Relaxed crystal structures

NaInI4 (P21/c), relaxed in r2SCAN+rVV10:
{"group": "P2_1/c", "cell": {"a": 8.475, "b": 7.546, "c": 15.389, "beta": 92.56}, "sites": [["Na", "4e", 0.1443, -0.001, 0.3719], ["In", "4e", 0.3021, 0.688, 0.0987], ["I", "4e", 0.0556, 0.6499, 0.6804], ["I", "4e", 0.1928, 0.1534, 0.5684], ["I", "4e", 0.3239, 0.6609, 0.4392], ["I", "4e", 0.4319, 0.2041, 0.2971]]}

NaAlI4 (P21/c), relaxed in r2SCAN+rVV10:
{"group": "P2_1/c", "cell": {"a": 8.297, "b": 7.539, "c": 15.137, "beta": 92.07}, "sites": [["Na", "4e", 0.1553, 0.0037, 0.371], ["Al", "4e", 0.2895, 0.6903, 0.0979], ["I", "4e", 0.0597, 0.6526, 0.6779], ["I", "4e", 0.2005, 0.134, 0.5746], ["I", "4e", 0.3161, 0.6635, 0.4484], ["I", "4e", 0.456, 0.2122, 0.3053]]}

CsAlI4 (Pnma), relaxed in r2SCAN+rVV10:
{"group": "Pnma", "cell": {"a": 12.688, "b": 8.099, "c": 10.811}, "sites": [["Cs", "4c", 0.186, 0.25, 0.1921], ["Al", "4c", 0.0712, 0.25, 0.6892], ["I", "4c", -0.0933, 0.25, 0.5567], ["I", "4c", 0.2408, 0.25, 0.5641], ["I", "8d", 0.0746, 0, 0.832]]}

BaMgI4 (Pnma), relaxed in r2SCAN+rVV10:
{"group": "Pnma", "cell": {"a": 16.073, "b": 8.127, "c": 8.272}, "sites": [["Ba", "4c", 0.1452, 0.25, 0.0534], ["Mg", "4c", 0.3987, 0.25, 0.2793], ["I", "4c", 0.0367, 0.25, 0.4024], ["I", "4c", 0.4425, 0.25, 0.6001], ["I", "8d", 0.2049, 0.0092, 0.7196]]}

BaSrI4 (Pmn21), relaxed in r2SCAN+rVV10:
{"group": "Pmn2_1", "cell": {"a": 5.258, "b": 8.768, "c": 10.512}, "sites": [["Ba", "2a", 0, 0.0139, 0.1215], ["Sr", "2a", 0, 0.4775, 0.4026], ["I", "2a", 0, -0.1356, 0.4273], ["I", "2a", 0, 0.4181, 0.0846], ["I", "2a", 0, -0.2205, 0.8332], ["I", "2a", 0, 0.2523, 0.6575]]}

BaSrI4 (P-6), relaxed in r2SCAN+rVV10:
{"group": "P-6", "cell": {"a": 9.061, "c": 9.93}, "sites": [["Sr", "2g", 0, 0, 0.2486], ["Sr", "1c", "1/3", "2/3", 0], ["Ba", "1d", "1/3", "2/3", 0.5], ["Ba", "1e", "2/3", "1/3", 0], ["Ba", "1f", "2/3", "1/3", 0.5], ["I", "3j", 0.2499, -0.0082, 0], ["I", "3k", 0.2509, 0.0013, 0.5], ["I", "6l", 0.5919, -0.0029, 0.2476]]}

BaSrI4 (P21/m), relaxed in r2SCAN+rVV10:
{"group": "P2_1/m", "cell": {"a": 8.792, "b": 5.239, "c": 10.467, "beta": 92.65}, "sites": [["Ba", "2e", 0.2495, 0.25, 0.1195], ["Sr", "2e", 0.7425, 0.25, 0.3927], ["I", "2e", 0.1392, 0.25, 0.4358], ["I", "2e", 0.6473, 0.25, 0.0836], ["I", "2e", 0.0146, 0.25, 0.8329], ["I", "2e", 0.5281, 0.25, 0.6628]]}

BaSrI4 (Pm), relaxed in r2SCAN+rVV10:
{"group": "Pm", "cell": {"a": 9.068, "b": 4.964, "c": 15.685, "beta": 90}, "sites": [["Sr", "1b", 0, 0.5, 0], ["Sr", "1b", 0.5027, 0.5, 0.4939], ["Sr", "1a", 0.0019, 0, 0.3303], ["Ba", "1a", 0.5015, 0, 0.8302], ["Ba", "1a", 0.501, 0, 0.1654], ["Ba", "1a", 0.0018, 0, 0.6617], ["I", "1a", 0.2517, 0, -0.0017], ["I", "1a", 0.7551, 0, 0.4919], ["I", "1a", 0.8776, 0, 0.1272], ["I", "1a", 0.3779, 0, 0.6205], ["I", "1a", 0.8769, 0, 0.8725], ["I", "1a", 0.3683, 0, 0.3711], ["I", "1b", 0.5958, 0.5, -0.0015], ["I", "1b", 0.0931, 0.5, 0.492], ["I", "1b", 0.7061, 0.5, 0.2947], ["I", "1b", 0.2059, 0.5, 0.7933], ["I", "1b", 0.7068, 0.5, 0.6984], ["I", "1b", 0.1969, 0.5, 0.2038]]}

BaSrI4 (Pmc21), relaxed in r2SCAN+rVV10:
{"group": "Pmc2_1", "cell": {"a": 5.197, "b": 10.509, "c": 8.799}, "sites": [["Ba", "2a", 0, 0.8694, 0.2366], ["Sr", "2b", 0.5, 0.6388, 0.7458], ["I", "2a", 0, 0.1875, 0.13], ["I", "2a", 0, 0.5929, 0.0007], ["I", "2b", 0.5, 0.3334, 0.8444], ["I", "2b", 0.5, 0.9233, 0.9555]]}
